Relaxed structures from a DFT study of CH3CH2CH2CH adsorbed on Si-terminated ZrSi2(021) (axes c < a < b)

They can include metastable forms and reference structures, such as a clean host or a free molecule. Learned potentials proposed many of the starting structures, and made any amorphous part.

A slab (C4H8Si36Zr18), relaxed in rev-vdW-DF2 with the first 30 atoms held:
66
Lattice="9.9472 0 0 -3.7619 9.2084 0 0 0 27.5" pbc="T T F"
Si 2.498 0.55 6
Si 4.559 3.619 6
Si 6.621 6.689 6
Si 7.399 1.712 6.352
Si -0.487 4.781 6.352
Si 1.575 7.851 6.352
Zr 9.669 0.187 7.045
Zr 1.783 3.256 7.045
Zr 3.845 6.326 7.045
Zr 4.782 1.242 7.301
Zr 6.844 4.311 7.301
Zr -1.041 7.381 7.301
Si -0.833 2.787 7.993
Si 1.229 5.856 7.993
Si 3.291 8.926 7.993
Si 2.007 0.879 8.345
Si 4.068 3.949 8.345
Si 6.13 7.018 8.345
Si 5.917 2.707 9.291
Si -1.969 5.777 9.291
Si 0.093 8.846 9.291
Si 8.756 0.8 9.642
Si 0.871 3.869 9.642
Si 2.932 6.939 9.642
Zr 3.141 2.345 10.335
Zr 5.202 5.414 10.335
Zr -2.683 8.484 10.335
Zr 6.14 0.33 10.591
Zr 8.202 3.4 10.591
Zr 0.316 6.469 10.591
Si 0.511 1.882 11.282
Si 2.576 4.961 11.277
Si 4.629 8.015 11.277
Si -0.399 9.177 11.639
Si 5.404 3.061 11.655
Si -2.492 6.12 11.655
Si 7.231 1.83 12.595
Si -0.66 4.895 12.594
Si 1.406 7.964 12.599
Si 2.266 2.965 12.989
Si 4.334 6.005 12.999
Si -3.577 9.064 12.984
Zr 4.572 1.406 13.612
Zr 6.627 4.46 13.639
Zr -1.268 7.508 13.609
Zr 1.677 5.571 13.863
Zr 3.724 8.621 13.861
Zr -0.393 2.49 13.971
Si 1.922 0.942 14.439
Si 3.894 4.088 14.531
Si 5.935 7.134 14.538
Si 7.002 1.957 14.927
Si -0.861 5.053 14.926
Si 1.177 8.118 14.939
C 0.831 1.533 15.794
H 0.174 0.709 16.124
H 1.756 3.337 16.568
C 1.334 2.39 16.947
H 3.304 1.538 17.179
H 0.476 2.668 17.588
H -2.026 8.835 17.627
C 2.407 1.697 17.808
C 1.962 0.368 18.409
H 2.71 2.391 18.61
H 1.055 0.493 19.022
H -1.016 9.15 19.053

A slab (C4H8Si36Zr18), relaxed in rev-vdW-DF2 with the first 30 atoms held:
66
Lattice="9.9472 0 0 -3.7619 9.2084 0 0 0 27.5" pbc="T T F"
Si 2.498 0.55 6
Si 4.559 3.619 6
Si 6.621 6.689 6
Si 7.399 1.712 6.352
Si -0.487 4.781 6.352
Si 1.575 7.851 6.352
Zr 9.669 0.187 7.045
Zr 1.783 3.256 7.045
Zr 3.845 6.326 7.045
Zr 4.782 1.242 7.301
Zr 6.844 4.311 7.301
Zr -1.041 7.381 7.301
Si -0.833 2.787 7.993
Si 1.229 5.856 7.993
Si 3.291 8.926 7.993
Si 2.007 0.879 8.345
Si 4.068 3.949 8.345
Si 6.13 7.018 8.345
Si 5.917 2.707 9.291
Si -1.969 5.777 9.291
Si 0.093 8.846 9.291
Si 8.756 0.8 9.642
Si 0.871 3.869 9.642
Si 2.932 6.939 9.642
Zr 3.141 2.345 10.335
Zr 5.202 5.414 10.335
Zr -2.683 8.484 10.335
Zr 6.14 0.33 10.591
Zr 8.202 3.4 10.591
Zr 0.316 6.469 10.591
Si 0.513 1.882 11.296
Si 2.574 4.954 11.278
Si 4.637 8.02 11.284
Si -2.467 6.117 11.647
Si -0.416 9.181 11.645
Si 5.399 3.061 11.672
Si 7.22 1.837 12.61
Si -0.652 4.856 12.608
Si 1.433 7.97 12.597
Si 2.238 2.951 13.015
Si 4.31 6.026 13.017
Si -3.548 9.057 12.956
Zr 4.515 1.388 13.619
Zr 6.619 4.503 13.637
Zr -1.245 7.524 13.605
Zr 1.647 5.577 13.892
Zr 3.794 8.689 13.894
Zr -0.441 2.39 13.967
Si 1.87 0.953 14.435
Si 3.841 4.098 14.543
Si 5.982 7.131 14.486
Si -0.885 5.024 14.937
Si 1.241 8.147 14.934
Si 6.756 2.119 15.013
C 8.248 1.192 15.641
H 8.085 0.134 15.987
H 0.041 2.503 16.127
C -0.755 1.856 16.635
H 0.457 0.092 16.885
H 8.667 2.607 17.255
C 0.015 0.878 17.522
H 1.858 2.023 17.667
H 9.239 0.375 18.187
C 1.107 1.569 18.333
H 1.628 0.856 18.988
H 0.691 2.368 18.966

A slab (C4H8Si36Zr18), relaxed in rev-vdW-DF2 with the first 30 atoms held:
66
Lattice="9.9472 0 0 -3.7619 9.2084 0 0 0 27.5" pbc="T T F"
Si 2.498 0.55 6
Si 4.559 3.619 6
Si 6.621 6.689 6
Si 7.399 1.712 6.352
Si -0.487 4.781 6.352
Si 1.575 7.851 6.352
Zr 9.669 0.187 7.045
Zr 1.783 3.256 7.045
Zr 3.845 6.326 7.045
Zr 4.782 1.242 7.301
Zr 6.844 4.311 7.301
Zr -1.041 7.381 7.301
Si -0.833 2.787 7.993
Si 1.229 5.856 7.993
Si 3.291 8.926 7.993
Si 2.007 0.879 8.345
Si 4.068 3.949 8.345
Si 6.13 7.018 8.345
Si 5.917 2.707 9.291
Si -1.969 5.777 9.291
Si 0.093 8.846 9.291
Si 8.756 0.8 9.642
Si 0.871 3.869 9.642
Si 2.932 6.939 9.642
Zr 3.141 2.345 10.335
Zr 5.202 5.414 10.335
Zr -2.683 8.484 10.335
Zr 6.14 0.33 10.591
Zr 8.202 3.4 10.591
Zr 0.316 6.469 10.591
Si 0.505 1.879 11.278
Si 2.576 4.954 11.284
Si 4.638 8.03 11.278
Si 5.423 3.039 11.639
Si -2.485 6.131 11.654
Si -0.428 9.186 11.655
Si 7.23 1.826 12.597
Si -0.658 4.898 12.59
Si 1.402 7.962 12.594
Si 2.234 2.923 12.991
Si 4.327 6.023 12.986
Si -3.559 9.065 12.996
Zr 4.549 1.374 13.611
Zr 6.638 4.474 13.608
Zr -1.263 7.526 13.64
Zr -0.399 2.483 13.862
Zr 3.735 8.641 13.86
Zr 1.668 5.565 13.96
Si 1.812 0.988 14.528
Si 3.975 4 14.458
Si 5.949 7.158 14.536
Si 7.004 1.979 14.936
Si -0.884 5.025 14.919
Si 1.198 8.126 14.925
C 3.035 4.804 15.807
H 3.539 5.734 16.129
H 1.879 3.155 16.614
C 2.323 4.108 16.955
H 5.059 3.202 17.159
H 1.477 4.734 17.293
H 3.929 1.877 17.515
C 4.34 2.825 17.902
C 3.229 3.835 18.172
H 3.664 4.789 18.517
H 4.902 2.596 18.82
H 2.589 3.468 18.993

A slab (C4H8Si36Zr18), relaxed in rev-vdW-DF2 with the first 30 atoms held:
66
Lattice="9.9472 0 0 -3.7619 9.2084 0 0 0 27.5" pbc="T T F"
Si 2.498 0.55 6
Si 4.559 3.619 6
Si 6.621 6.689 6
Si 7.399 1.712 6.352
Si -0.487 4.781 6.352
Si 1.575 7.851 6.352
Zr 9.669 0.187 7.045
Zr 1.783 3.256 7.045
Zr 3.845 6.326 7.045
Zr 4.782 1.242 7.301
Zr 6.844 4.311 7.301
Zr -1.041 7.381 7.301
Si -0.833 2.787 7.993
Si 1.229 5.856 7.993
Si 3.291 8.926 7.993
Si 2.007 0.879 8.345
Si 4.068 3.949 8.345
Si 6.13 7.018 8.345
Si 5.917 2.707 9.291
Si -1.969 5.777 9.291
Si 0.093 8.846 9.291
Si 8.756 0.8 9.642
Si 0.871 3.869 9.642
Si 2.932 6.939 9.642
Zr 3.141 2.345 10.335
Zr 5.202 5.414 10.335
Zr -2.683 8.484 10.335
Zr 6.14 0.33 10.591
Zr 8.202 3.4 10.591
Zr 0.316 6.469 10.591
Si 0.513 1.885 11.273
Si 2.575 4.95 11.281
Si 4.639 8.024 11.283
Si 5.402 3.062 11.651
Si -2.487 6.119 11.652
Si -0.419 9.19 11.674
Si 7.219 1.825 12.603
Si -0.658 4.907 12.602
Si 1.429 7.943 12.591
Si 2.228 2.93 12.996
Si 4.317 6.01 12.957
Si -3.58 9.095 13.001
Zr 4.543 1.434 13.62
Zr 6.616 4.466 13.625
Zr -1.294 7.532 13.636
Zr -0.416 2.502 13.875
Zr 1.686 5.575 13.925
Zr 3.722 8.602 13.902
Si 1.788 1.03 14.535
Si 3.891 4.052 14.455
Si 5.968 7.135 14.468
Si 6.998 1.946 14.945
Si -0.864 5.054 14.941
Si 1.056 8.219 14.945
H 3.454 7.261 15.624
C 2.333 7.088 15.692
H 4.714 5.798 16.861
H 2.48 4.659 17.133
C 2.031 6.777 17.176
H 0.94 6.646 17.285
C 2.733 5.54 17.75
H 2.302 7.65 17.8
C 4.248 5.684 17.852
H 4.702 4.8 18.323
H 4.522 6.568 18.451
H 2.313 5.351 18.753

A slab (C4H8Si36Zr18), relaxed in rev-vdW-DF2 with the first 30 atoms held:
66
Lattice="9.9472 0 0 -3.7619 9.2084 0 0 0 27.5" pbc="T T F"
Si 2.498 0.55 6
Si 4.559 3.619 6
Si 6.621 6.689 6
Si 7.399 1.712 6.352
Si -0.487 4.781 6.352
Si 1.575 7.851 6.352
Zr 9.669 0.187 7.045
Zr 1.783 3.256 7.045
Zr 3.845 6.326 7.045
Zr 4.782 1.242 7.301
Zr 6.844 4.311 7.301
Zr -1.041 7.381 7.301
Si -0.833 2.787 7.993
Si 1.229 5.856 7.993
Si 3.291 8.926 7.993
Si 2.007 0.879 8.345
Si 4.068 3.949 8.345
Si 6.13 7.018 8.345
Si 5.917 2.707 9.291
Si -1.969 5.777 9.291
Si 0.093 8.846 9.291
Si 8.756 0.8 9.642
Si 0.871 3.869 9.642
Si 2.932 6.939 9.642
Zr 3.141 2.345 10.335
Zr 5.202 5.414 10.335
Zr -2.683 8.484 10.335
Zr 6.14 0.33 10.591
Zr 8.202 3.4 10.591
Zr 0.316 6.469 10.591
Si 0.514 1.891 11.278
Si 2.567 4.947 11.277
Si 4.635 8.02 11.283
Si -2.462 6.107 11.639
Si 5.394 3.051 11.655
Si -0.419 9.2 11.654
Si 7.226 1.825 12.593
Si -0.656 4.894 12.599
Si 1.407 7.968 12.594
Si 2.272 2.936 12.996
Si 4.308 5.994 12.987
Si -3.559 9.102 12.991
Zr 4.566 1.391 13.638
Zr 6.617 4.439 13.61
Zr -1.251 7.545 13.611
Zr -0.385 2.501 13.863
Zr 1.662 5.552 13.861
Zr 3.728 8.628 13.967
Si 6.045 7.08 14.448
Si 1.836 1.019 14.526
Si 3.872 4.063 14.537
Si 7.024 1.984 14.923
Si -0.884 5.049 14.938
Si 1.179 8.096 14.926
C 4.961 7.682 15.802
H 4.318 6.865 16.174
H 9.718 0.277 16.487
C 5.46 8.594 16.911
H -2.643 7.535 17.273
H 4.599 8.974 17.493
C 6.446 7.904 17.866
H 5.968 7.01 18.302
H 1.263 0.508 18.535
C -3.008 8.84 18.966
H 9.865 0 19.58
H -2.297 8.335 19.636
